Relaxed structures from a DFT study of the Σ19 (331)[1-10] symmetric tilt grain boundary in fcc Cu

They can include metastable forms and reference structures, such as a clean host or a free molecule. Learned potentials proposed many of the starting structures, and made any amorphous part.

One form of the boundary (Cu56), relaxed in r2SCAN:
{"group": "Pbam", "cell": {"a": 11.021, "b": 23.415, "c": 2.528}, "sites": [["Cu", "2b", 0, 0, 0.5], ["Cu", "2c", 0, 0.5, 0], ["Cu", "4g", 0.0544, 0.6012, 0], ["Cu", "4g", 0.0912, 0.1747, 0], ["Cu", "4g", 0.1179, 0.7029, 0], ["Cu", "4g", 0.1297, 0.0671, 0], ["Cu", "4g", 0.182, 0.9601, 0], ["Cu", "4g", 0.2392, 0.8487, 0], ["Cu", "4h", 0.0514, 0.8926, 0.5], ["Cu", "4h", 0.0659, 0.3241, 0.5], ["Cu", "4h", 0.0816, 0.7895, 0.5], ["Cu", "4h", 0.1354, 0.4258, 0.5], ["Cu", "4h", 0.1872, 0.5302, 0.5], ["Cu", "4h", 0.2108, 0.2482, 0.5], ["Cu", "4h", 0.2382, 0.6339, 0.5]]}

One form of the boundary (Cu32), relaxed in r2SCAN:
{"group": "C222_1", "cell": {"a": 2.528, "b": 11.021, "c": 26.777}, "sites": [["Cu", "4a", 0.1401, 0.5, 0], ["Cu", "4b", 0, 0.0262, 0.25], ["Cu", "8c", 0.1268, 0.396, 0.1856], ["Cu", "8c", 0.1369, 0.236, 0.8782], ["Cu", "8c", 0.1398, 0.1312, 0.0614], ["Cu", "8c", 0.1402, 0.184, 0.9696], ["Cu", "8c", 0.1415, 0.4474, 0.092], ["Cu", "8c", 0.1481, 0.0761, 0.1537], ["Cu", "8c", 0.1729, 0.2874, 0.79]]}

One form of the boundary (Cu60), relaxed in r2SCAN:
60
Lattice="2.5284 0 0 0 11.0209 0 0 0 25.0432" pbc="T T T"
Cu 1.896 9.269 0.042
Cu 0.632 3.776 0.1
Cu 0.632 0.287 0.828
Cu 1.896 5.804 0.967
Cu 1.896 2.327 1.68
Cu 0.632 7.796 1.776
Cu 1.896 9.856 2.454
Cu 0.632 4.348 2.567
Cu 0.632 0.865 3.251
Cu 1.896 6.405 3.571
Cu 1.896 2.773 4.169
Cu 0.632 8.518 4.185
Cu 1.896 10.529 4.845
Cu 0.632 4.692 4.97
Cu 0.632 1.429 5.876
Cu 0.632 6.939 5.979
Cu 0.632 10.202 6.884
Cu 1.896 5.018 7.01
Cu 0.632 3.007 7.669
Cu 1.896 8.283 7.685
Cu 1.896 0.894 8.284
Cu 0.632 6.375 8.604
Cu 0.632 9.859 9.288
Cu 1.896 4.345 9.401
Cu 0.632 2.286 10.078
Cu 1.896 7.838 10.174
Cu 1.896 0.294 10.888
Cu 0.632 5.797 11.027
Cu 1.896 3.759 11.812
Cu 0.632 9.287 11.755
Cu 0.632 1.752 12.564
Cu 1.896 7.245 12.621
Cu 1.896 10.734 13.349
Cu 0.632 5.217 13.488
Cu 0.632 8.693 14.202
Cu 1.896 3.225 14.298
Cu 0.632 1.165 14.975
Cu 1.896 6.673 15.088
Cu 1.896 10.156 15.772
Cu 0.632 4.616 16.092
Cu 1.896 2.503 16.707
Cu 0.632 8.248 16.691
Cu 0.632 0.492 17.367
Cu 1.896 6.329 17.492
Cu 1.896 9.592 18.398
Cu 1.896 4.081 18.5
Cu 1.896 0.819 19.406
Cu 0.632 6.003 19.531
Cu 0.632 2.738 20.207
Cu 1.896 8.014 20.191
Cu 0.632 10.127 20.805
Cu 1.896 4.645 21.125
Cu 1.896 1.162 21.81
Cu 0.632 6.676 21.922
Cu 1.896 8.735 22.6
Cu 0.632 3.183 22.696
Cu 0.632 10.727 23.409
Cu 1.896 5.224 23.548
Cu 1.896 1.734 24.276
Cu 0.632 7.262 24.334

One form of the boundary (Cu30), relaxed in r2SCAN:
{"group": "C222_1", "cell": {"a": 2.528, "b": 11.021, "c": 25.119}, "sites": [["Cu", "4b", 0, 0.3691, 0.25], ["Cu", "8c", 0.1242, 0.2615, 0.6816], ["Cu", "8c", 0.1344, 0.1064, 0.3866], ["Cu", "8c", 0.1373, 0.4736, 0.4509], ["Cu", "8c", 0.1378, 0.158, 0.4839], ["Cu", "8c", 0.1393, 0.2104, 0.5818], ["Cu", "8c", 0.1459, 0.4185, 0.3527], ["Cu", "8c", 0.1707, 0.055, 0.2926]]}

One form of the boundary (Cu34), relaxed in r2SCAN:
{"group": "C222_1", "cell": {"a": 2.528, "b": 11.021, "c": 28.433}, "sites": [["Cu", "4b", 0, 0.3172, 0.25], ["Cu", "8c", 0.1263, 0.0527, 0.6893], ["Cu", "8c", 0.1361, 0.421, 0.6293], ["Cu", "8c", 0.1391, 0.2113, 0.4277], ["Cu", "8c", 0.1396, 0.158, 0.5144], ["Cu", "8c", 0.1399, 0.4734, 0.5432], ["Cu", "8c", 0.1412, 0.1045, 0.6011], ["Cu", "8c", 0.1478, 0.2672, 0.3408], ["Cu", "8c", 0.1727, 0.3691, 0.7123]]}

One form of the boundary (Cu28), relaxed in r2SCAN:
{"group": "Cmc2_1", "cell": {"a": 2.528, "b": 11.021, "c": 23.486}, "sites": [["Cu", "4a", 0, 0.0012, 0.6227], ["Cu", "4a", 0, 0.0396, 0.0149], ["Cu", "4a", 0, 0.0574, 0.7267], ["Cu", "4a", 0, 0.1078, 0.8317], ["Cu", "4a", 0, 0.1641, 0.9325], ["Cu", "4a", 0, 0.1656, 0.4701], ["Cu", "4a", 0, 0.2025, 0.3652], ["Cu", "4a", 0, 0.2587, 0.262], ["Cu", "4a", 0, 0.3093, 0.1574], ["Cu", "4a", 0, 0.3218, 0.5829], ["Cu", "4a", 0, 0.3644, 0.0572], ["Cu", "4a", 0, 0.3725, 0.692], ["Cu", "4a", 0, 0.4268, 0.7968], ["Cu", "4a", 0, 0.4783, 0.9068]]}

One form of the boundary (Cu30), relaxed in r2SCAN:
{"group": "C222_1", "cell": {"a": 2.528, "b": 11.021, "c": 25.119}, "sites": [["Cu", "4b", 0, 0.3691, 0.75], ["Cu", "8c", 0.1239, 0.2615, 0.3184], ["Cu", "8c", 0.1338, 0.1064, 0.6134], ["Cu", "8c", 0.1368, 0.4736, 0.5491], ["Cu", "8c", 0.1372, 0.158, 0.5161], ["Cu", "8c", 0.1388, 0.2104, 0.4182], ["Cu", "8c", 0.1455, 0.4184, 0.6473], ["Cu", "8c", 0.1704, 0.0549, 0.7074]]}

The boundary's supercell (Cu224), relaxed in r2SCAN:
224
Lattice="10.1135 0 0 5.0567 11.0209 0 0 0 23.4153" pbc="T T T"
Cu 6.321 8.829 0.034
Cu 8.85 8.829 0.034
Cu 11.378 8.828 0.034
Cu 13.907 8.829 0.035
Cu 3.793 5.376 0.654
Cu 6.32 5.376 0.653
Cu 8.85 5.375 0.653
Cu 11.378 5.375 0.654
Cu 5.057 10.894 1.066
Cu 7.585 10.893 1.066
Cu 10.113 10.893 1.066
Cu 12.642 10.894 1.064
Cu 1.265 2.02 1.639
Cu 3.794 2.019 1.637
Cu 6.322 2.02 1.636
Cu 8.85 2.02 1.638
Cu 5.057 7.257 1.602
Cu 7.585 7.256 1.603
Cu 10.114 7.256 1.603
Cu 12.642 7.256 1.603
Cu 2.529 4.045 2.269
Cu 5.057 4.045 2.269
Cu 7.585 4.045 2.268
Cu 10.114 4.045 2.268
Cu 6.32 9.157 2.452
Cu 8.848 9.158 2.452
Cu 11.377 9.158 2.451
Cu 13.905 9.158 2.451
Cu 3.793 5.937 3.325
Cu 6.322 5.937 3.324
Cu 8.851 5.936 3.325
Cu 11.378 5.935 3.325
Cu 1.263 0.425 3.424
Cu 3.79 0.426 3.424
Cu 6.318 0.426 3.422
Cu 8.849 0.426 3.423
Cu 6.321 3.648 4.298
Cu 8.849 3.647 4.297
Cu 11.377 3.647 4.297
Cu 3.792 3.65 4.3
Cu 5.055 9.557 4.481
Cu 7.584 9.556 4.48
Cu 10.112 9.557 4.48
Cu 12.641 9.558 4.48
Cu 2.528 1.747 5.145
Cu 5.055 1.747 5.145
Cu 7.584 1.746 5.144
Cu 10.113 1.746 5.145
Cu 3.791 7.531 5.111
Cu 6.319 7.531 5.11
Cu 8.848 7.53 5.11
Cu 11.376 7.531 5.11
Cu 2.527 5.385 5.685
Cu 5.056 5.385 5.684
Cu 7.585 5.383 5.684
Cu 10.112 5.384 5.683
Cu 6.32 10.887 6.094
Cu 8.848 10.888 6.094
Cu 11.376 10.887 6.095
Cu 13.905 10.887 6.095
Cu 3.792 3.318 6.715
Cu 6.32 3.319 6.714
Cu 8.848 3.319 6.713
Cu 11.376 3.319 6.714
Cu 5.056 8.864 6.858
Cu 7.584 8.864 6.858
Cu 10.113 8.864 6.858
Cu 12.641 8.864 6.858
Cu 3.792 6.773 7.489
Cu 6.32 6.772 7.488
Cu 8.848 6.773 7.488
Cu 11.376 6.773 7.488
Cu 2.527 1.323 7.661
Cu 5.055 1.323 7.661
Cu 7.584 1.323 7.661
Cu 10.112 1.323 7.661
Cu 2.527 4.759 8.294
Cu 5.056 4.759 8.293
Cu 7.584 4.759 8.292
Cu 10.112 4.759 8.293
Cu 6.319 10.328 8.526
Cu 8.849 10.327 8.525
Cu 11.377 10.327 8.525
Cu 13.904 10.327 8.526
Cu 3.792 2.756 9.228
Cu 6.32 2.756 9.227
Cu 8.849 2.756 9.228
Cu 11.377 2.755 9.228
Cu 5.055 8.266 9.228
Cu 7.584 8.266 9.228
Cu 10.112 8.266 9.227
Cu 12.641 8.266 9.228
Cu 3.791 6.205 9.931
Cu 6.32 6.205 9.93
Cu 8.849 6.205 9.93
Cu 11.376 6.205 9.93
Cu 2.527 0.753 10.162
Cu 5.056 0.753 10.162
Cu 7.585 0.752 10.162
Cu 10.113 0.752 10.163
Cu 2.528 4.188 10.795
Cu 5.056 4.188 10.794
Cu 7.585 4.188 10.794
Cu 10.113 4.188 10.794
Cu 6.321 9.76 10.968
Cu 8.849 9.76 10.967
Cu 11.377 9.76 10.967
Cu 13.905 9.76 10.968
Cu 5.056 7.668 11.597
Cu 7.585 7.668 11.597
Cu 10.113 7.668 11.597
Cu 12.641 7.669 11.598
Cu 1.263 2.192 11.742
Cu 3.792 2.192 11.742
Cu 6.32 2.192 11.742
Cu 8.849 2.192 11.742
Cu 3.792 5.645 12.362
Cu 6.32 5.645 12.361
Cu 8.85 5.645 12.361
Cu 11.377 5.645 12.362
Cu 2.528 0.127 12.772
Cu 5.057 0.128 12.773
Cu 7.585 0.127 12.774
Cu 10.113 0.127 12.773
Cu 2.529 3.765 13.311
Cu 5.056 3.765 13.311
Cu 7.585 3.765 13.31
Cu 10.114 3.764 13.31
Cu 6.32 9.001 13.345
Cu 8.848 9.001 13.344
Cu 11.376 9.002 13.345
Cu 13.905 9.001 13.347
Cu 5.056 6.976 13.975
Cu 7.586 6.976 13.976
Cu 10.113 6.976 13.976
Cu 12.641 6.976 13.976
Cu 1.265 1.863 14.159
Cu 3.793 1.863 14.158
Cu 6.322 1.863 14.159
Cu 8.85 1.864 14.16
Cu 3.792 5.086 15.033
Cu 6.32 5.085 15.033
Cu 8.848 5.084 15.032
Cu 11.377 5.084 15.032
Cu 6.321 10.595 15.131
Cu 8.852 10.594 15.13
Cu 11.38 10.595 15.131
Cu 13.907 10.596 15.131
Cu 3.793 7.374 16.004
Cu 6.322 7.374 16.005
Cu 8.85 7.373 16.006
Cu 11.378 7.371 16.007
Cu 2.529 1.463 16.188
Cu 5.058 1.464 16.188
Cu 7.586 1.464 16.188
Cu 10.115 1.464 16.188
Cu 3.794 3.49 16.818
Cu 6.322 3.491 16.818
Cu 8.851 3.49 16.817
Cu 11.38 3.49 16.818
Cu 5.057 9.275 16.852
Cu 7.586 9.274 16.852
Cu 10.115 9.274 16.853
Cu 12.642 9.274 16.852
Cu 5.058 5.637 17.391
Cu 7.586 5.638 17.391
Cu 10.114 5.636 17.392
Cu 12.643 5.636 17.392
Cu 1.265 0.134 17.803
Cu 3.794 0.134 17.802
Cu 6.322 0.133 17.802
Cu 8.851 0.134 17.802
Cu 3.794 7.702 18.422
Cu 6.322 7.702 18.421
Cu 8.851 7.702 18.421
Cu 11.379 7.703 18.423
Cu 2.529 2.157 18.566
Cu 5.058 2.157 18.565
Cu 7.586 2.157 18.566
Cu 10.115 2.157 18.566
Cu 3.794 4.248 19.195
Cu 6.322 4.248 19.196
Cu 8.85 4.249 19.196
Cu 11.379 4.248 19.196
Cu 5.058 9.698 19.369
Cu 7.586 9.698 19.369
Cu 10.115 9.698 19.369
Cu 12.643 9.698 19.368
Cu 5.058 6.262 20
Cu 7.586 6.262 20
Cu 10.115 6.262 20.001
Cu 12.643 6.262 20.002
Cu 1.266 0.694 20.233
Cu 3.794 0.694 20.232
Cu 6.322 0.694 20.233
Cu 8.851 0.693 20.233
Cu 2.529 2.755 20.935
Cu 5.058 2.755 20.935
Cu 7.586 2.755 20.936
Cu 10.115 2.754 20.935
Cu 3.794 8.266 20.935
Cu 6.321 8.265 20.935
Cu 8.85 8.265 20.935
Cu 11.379 8.265 20.936
Cu 3.794 4.816 21.638
Cu 6.322 4.816 21.638
Cu 8.85 4.816 21.638
Cu 11.379 4.816 21.638
Cu 5.058 10.269 21.871
Cu 7.585 10.269 21.87
Cu 10.114 10.268 21.87
Cu 12.643 10.268 21.87
Cu 5.057 6.833 22.502
Cu 7.586 6.832 22.501
Cu 10.114 6.833 22.502
Cu 12.643 6.833 22.502
Cu 1.265 1.261 22.676
Cu 3.793 1.261 22.675
Cu 6.321 1.261 22.675
Cu 8.85 1.261 22.676
Cu 2.529 3.352 23.305
Cu 5.058 3.353 23.304
Cu 7.585 3.353 23.305
Cu 10.114 3.353 23.305

The cleaved cell (Cu56), relaxed in r2SCAN:
56
Lattice="2.5284 0 0 0 11.0209 0 0 0 36.4153" pbc="T T F"
Cu 1.288 0.386 7.164
Cu 0.023 5.909 7.165
Cu 1.288 3.887 7.855
Cu 0.023 9.399 7.868
Cu 0.023 1.891 8.641
Cu 1.288 7.413 8.653
Cu 0.023 5.341 9.512
Cu 1.288 10.857 9.527
Cu 1.288 3.288 10.306
Cu 0.023 8.829 10.331
Cu 0.023 1.276 11.142
Cu 1.288 6.802 11.125
Cu 0.023 4.745 11.919
Cu 1.288 10.295 11.98
Cu 1.288 2.709 12.764
Cu 0.023 8.278 12.773
Cu 1.288 6.208 13.534
Cu 0.023 0.704 13.65
Cu 0.023 4.163 14.362
Cu 1.288 9.739 14.478
Cu 1.288 2.157 15.245
Cu 0.023 7.673 15.157
Cu 1.288 5.634 15.938
Cu 0.023 0.104 16.249
Cu 0.023 3.727 16.857
Cu 1.288 9.017 16.887
Cu 0.023 7.002 17.531
Cu 1.288 1.802 17.642
Cu 1.288 5.092 18.554
Cu 1.288 10.6 18.678
Cu 1.288 7.354 19.565
Cu 0.023 1.525 19.687
Cu 1.288 3.534 20.362
Cu 0.023 9.261 20.391
Cu 0.023 5.649 20.961
Cu 1.288 0.156 21.281
Cu 1.288 7.692 21.977
Cu 0.023 2.189 22.072
Cu 1.288 4.267 22.75
Cu 0.023 9.71 22.869
Cu 0.023 6.254 23.577
Cu 1.288 0.732 23.696
Cu 0.023 2.799 24.457
Cu 1.288 8.258 24.465
Cu 1.288 4.821 25.236
Cu 0.023 10.295 25.311
Cu 1.288 1.319 26.104
Cu 0.023 6.814 26.077
Cu 0.023 3.373 26.875
Cu 1.288 8.846 26.904
Cu 1.288 5.418 27.745
Cu 0.023 10.93 27.783
Cu 1.288 1.914 28.54
Cu 0.023 7.393 28.548
Cu 0.023 3.928 29.236
Cu 1.288 9.41 29.251

The cleaved cell (Cu56), relaxed in r2SCAN:
56
Lattice="2.5284 0 0 0 11.0209 0 0 0 36.4153" pbc="T T F"
Cu 1.265 0.384 6.774
Cu 1.265 3.902 7.541
Cu 0.001 9.406 7.503
Cu 0.001 1.898 8.248
Cu 1.265 7.4 8.267
Cu 0.001 5.395 9.033
Cu 1.265 10.88 9.14
Cu 1.265 3.329 9.913
Cu 0.001 8.838 9.929
Cu 0.001 1.305 10.748
Cu 1.265 6.802 10.712
Cu 0.001 4.77 11.512
Cu 1.265 10.307 11.581
Cu 1.265 2.736 12.363
Cu 0.001 8.289 12.361
Cu 1.265 6.225 13.13
Cu 0.001 0.726 13.24
Cu 0.001 4.184 13.956
Cu 1.265 9.757 14.075
Cu 0.001 7.687 14.749
Cu 1.265 2.171 14.846
Cu 1.265 5.652 15.537
Cu 0.001 0.123 15.848
Cu 0.001 3.741 16.442
Cu 1.265 9.03 16.471
Cu 0.001 7.016 17.129
Cu 1.265 1.826 17.248
Cu 1.265 5.091 18.146
Cu 1.265 10.602 18.269
Cu 1.265 7.336 19.167
Cu 0.001 1.506 19.287
Cu 1.265 3.519 19.944
Cu 0.001 9.252 19.974
Cu 0.001 5.633 20.567
Cu 1.265 0.141 20.878
Cu 1.265 7.681 21.57
Cu 0.001 2.177 21.666
Cu 1.265 4.246 22.34
Cu 0.001 9.694 22.459
Cu 0.001 6.236 23.175
Cu 1.265 0.715 23.286
Cu 0.001 2.778 24.054
Cu 1.265 8.247 24.052
Cu 1.265 4.797 24.835
Cu 0.001 10.281 24.903
Cu 1.265 1.292 25.703
Cu 0.001 6.815 25.667
Cu 0.001 3.327 26.486
Cu 1.265 8.839 26.502
Cu 1.265 5.37 27.275
Cu 0.001 10.906 27.382
Cu 1.265 1.89 28.148
Cu 0.001 7.409 28.168
Cu 0.001 3.896 28.912
Cu 1.265 9.413 28.874
Cu 1.265 5.895 29.641
